Relaxed surfaces of Au2Al3Pb (P-3m1)

Miller indices refer to the conventional cell with roughly a = 4.3 Å, c = 32.0 Å. A slab's termination, or an adsorbate's site, needn't be the most stable one. Unless it was free, the lattice is the bulk crystal's, which may come from another functional.

A (0001) slab (12 Al, 8 Au and 4 Pb atoms), relaxed in RPBE with the first 11 atoms held:
24
Lattice="4.3202 0 0 -2.1601 3.7414 0 0 0 44.6624" pbc="T T F"
Pb 2.16 1.247 6.04
Au 0 2.494 7.674
Al 0 0 8.392
Al 0 2.494 10.237
Au 0 0 11.084
Al 2.16 1.247 11.93
Al 0 0 13.76
Au 2.16 1.247 14.505
Pb 0 2.494 16.208
Pb 0 0 18.904
Au 2.16 1.247 20.61
Al 0 2.494 21.359
Al 2.16 1.247 23.187
Au 0 2.494 24.026
Al 0 0 24.916
Al 0 2.494 26.681
Au 0 0 27.553
Al 2.16 1.247 28.43
Al 0 0 30.193
Au 2.16 1.247 31.082
Al 0 2.494 31.91
Al 2.16 1.247 33.764
Au 0 2.494 34.483
Pb 0 0 36.147

A (0001) slab with O added as an adsorbate (36 Al, 24 Au, 1 O and 12 Pb atoms), relaxed in RPBE with the first 33 atoms held:
73
Lattice="0 7.4827 0 -6.4802 3.7414 0 0 0 44.6624" pbc="T T F"
Pb -2.16 1.247 6.04
Pb -4.32 4.988 6.04
Pb 0 4.988 6.04
Au -4.32 2.494 7.674
Au 0 2.494 7.674
Au -2.16 6.236 7.674
Al 0 0 8.392
Al -2.16 3.741 8.392
Al -4.32 7.483 8.392
Al -4.32 2.494 10.237
Al 0 2.494 10.237
Al -2.16 6.236 10.237
Au 0 0 11.084
Au -2.16 3.741 11.084
Au -4.32 7.483 11.084
Al -2.16 1.247 11.93
Al -4.32 4.988 11.93
Al 0 4.988 11.93
Al 0 0 13.76
Al -2.16 3.741 13.76
Al -4.32 7.483 13.76
Au -2.16 1.247 14.505
Au -4.32 4.988 14.505
Au 0 4.988 14.505
Pb -4.32 2.494 16.208
Pb 0 2.494 16.208
Pb -2.16 6.236 16.208
Pb 0 0 18.904
Pb -2.16 3.741 18.904
Pb -4.32 7.483 18.904
Au -2.16 1.247 20.61
Au -4.32 4.988 20.61
Au 0 4.988 20.61
Al -4.32 2.494 21.365
Al -6.479 6.234 21.37
Al -2.16 6.234 21.364
Al -4.32 4.98 23.196
Al -6.478 8.722 23.193
Al -2.158 8.722 23.194
Au -0.001 2.488 24.026
Au -2.157 6.227 24.019
Au -4.319 9.966 24.022
Al -2.162 3.734 24.903
Al -4.319 7.47 24.903
Al -6.478 11.217 24.899
Al -0.004 2.481 26.676
Al -2.155 6.218 26.669
Al -4.321 9.949 26.67
Au -2.177 3.728 27.546
Au -4.317 7.447 27.549
Au -6.469 11.215 27.538
Al -6.479 8.712 28.381
Al -2.163 8.712 28.394
Al -4.321 4.972 28.476
Al -2.179 3.732 30.191
Al -4.309 7.434 30.189
Al -6.455 11.206 30.175
Au -0.001 4.981 30.993
Au -2.15 8.7 31.025
Au -4.315 4.954 31.197
Al -6.476 6.237 31.805
Al -2.148 6.213 31.902
Al -4.305 9.926 31.863
Al -0.027 5.106 33.614
Al -1.884 1.185 33.664
Al -4.126 4.682 33.982
Au -6.392 6.464 34.35
Au -4.146 9.527 34.416
Au -2.11 6.264 34.534
O -5.086 4.839 35.513
Pb -2.104 3.573 36.123
Pb -4.225 7.116 36.398
Pb -6.215 10.433 36.375

A (0001) slab with O added as an adsorbate (36 Al, 24 Au, 1 O and 12 Pb atoms), relaxed in RPBE with the first 33 atoms held:
73
Lattice="0 7.4827 0 -6.4802 3.7414 0 0 0 44.6624" pbc="T T F"
Pb -2.16 1.247 6.04
Pb -4.32 4.988 6.04
Pb 0 4.988 6.04
Au -4.32 2.494 7.674
Au 0 2.494 7.674
Au -2.16 6.236 7.674
Al 0 0 8.392
Al -2.16 3.741 8.392
Al -4.32 7.483 8.392
Al -4.32 2.494 10.237
Al 0 2.494 10.237
Al -2.16 6.236 10.237
Au 0 0 11.084
Au -2.16 3.741 11.084
Au -4.32 7.483 11.084
Al -2.16 1.247 11.93
Al -4.32 4.988 11.93
Al 0 4.988 11.93
Al 0 0 13.76
Al -2.16 3.741 13.76
Al -4.32 7.483 13.76
Au -2.16 1.247 14.505
Au -4.32 4.988 14.505
Au 0 4.988 14.505
Pb -4.32 2.494 16.208
Pb 0 2.494 16.208
Pb -2.16 6.236 16.208
Pb 0 0 18.904
Pb -2.16 3.741 18.904
Pb -4.32 7.483 18.904
Au -2.16 1.247 20.61
Au -4.32 4.988 20.61
Au 0 4.988 20.61
Al -4.32 2.494 21.371
Al 0 2.494 21.371
Al -2.16 6.236 21.371
Al -2.16 1.247 23.196
Al -4.32 4.988 23.199
Al 0 4.988 23.196
Au -0.001 2.495 24.026
Au -2.159 6.236 24.026
Au -4.32 9.975 24.026
Al -6.479 3.742 24.905
Al -2.161 3.742 24.905
Al -4.32 7.482 24.905
Al -0.004 2.497 26.669
Al -2.156 6.238 26.669
Al -4.32 9.972 26.669
Au -6.471 3.747 27.552
Au -2.17 3.747 27.552
Au -4.32 7.472 27.552
Al -2.16 1.247 28.405
Al -4.32 4.988 28.448
Al 0 4.988 28.405
Al -6.468 3.748 30.186
Al -2.172 3.748 30.186
Al -4.32 7.469 30.186
Au -2.16 1.247 31.038
Au 0 4.988 31.038
Au -4.32 4.988 31.139
Al -0.007 2.498 31.843
Al -2.153 6.24 31.843
Al -4.32 9.969 31.843
Al -2.16 1.247 33.696
Al 0 4.988 33.696
Al -4.32 4.988 33.891
Au -0.109 2.557 34.409
Au -2.052 6.298 34.409
Au -4.32 9.852 34.409
O -4.32 4.988 35.724
Pb -6.453 3.757 36.247
Pb -2.187 3.757 36.247
Pb -4.32 7.451 36.247

A (0001) slab (36 Al, 24 Au and 12 Pb atoms), relaxed in RPBE with the first 33 atoms held:
72
Lattice="0 7.4827 0 -6.4802 3.7414 0 0 0 44.6624" pbc="T T F"
Pb -2.16 1.247 6.04
Pb -4.32 4.988 6.04
Pb 0 4.988 6.04
Au -4.32 2.494 7.674
Au 0 2.494 7.674
Au -2.16 6.236 7.674
Al 0 0 8.392
Al -2.16 3.741 8.392
Al -4.32 7.483 8.392
Al -4.32 2.494 10.237
Al 0 2.494 10.237
Al -2.16 6.236 10.237
Au 0 0 11.084
Au -2.16 3.741 11.084
Au -4.32 7.483 11.084
Al -2.16 1.247 11.93
Al -4.32 4.988 11.93
Al 0 4.988 11.93
Al 0 0 13.76
Al -2.16 3.741 13.76
Al -4.32 7.483 13.76
Au -2.16 1.247 14.505
Au -4.32 4.988 14.505
Au 0 4.988 14.505
Pb -4.32 2.494 16.208
Pb 0 2.494 16.208
Pb -2.16 6.236 16.208
Pb 0 0 18.904
Pb -2.16 3.741 18.904
Pb -4.32 7.483 18.904
Au -2.16 1.247 20.61
Au -4.32 4.988 20.61
Au 0 4.988 20.61
Al -4.32 2.495 21.371
Al 0 2.495 21.371
Al -2.16 6.236 21.371
Al -2.157 1.251 23.195
Al -4.317 4.992 23.195
Al -6.477 8.734 23.195
Au -4.317 2.498 24.03
Au -6.477 6.24 24.03
Au -2.157 6.24 24.03
Al -6.477 3.746 24.91
Al -2.156 3.746 24.91
Al -4.316 7.487 24.91
Al -4.315 2.5 26.675
Al -6.475 6.242 26.675
Al -2.155 6.242 26.675
Au -6.475 3.748 27.553
Au -2.155 3.748 27.553
Au -4.315 7.489 27.553
Al -2.155 1.253 28.433
Al -4.315 4.995 28.433
Al -6.475 8.736 28.434
Al -6.474 3.749 30.195
Al -2.153 3.749 30.195
Al -4.313 7.491 30.195
Au -2.153 1.255 31.079
Au -4.313 4.997 31.079
Au -6.473 8.738 31.079
Al -4.313 2.503 31.891
Al -6.473 6.244 31.891
Al -2.153 6.244 31.891
Al -2.152 1.259 33.761
Al -4.313 5 33.761
Al -6.473 8.742 33.761
Au -4.312 2.506 34.473
Au -6.473 6.248 34.473
Au -2.153 6.248 34.473
Pb -6.473 3.753 36.139
Pb -2.152 3.753 36.139
Pb -4.313 7.495 36.139
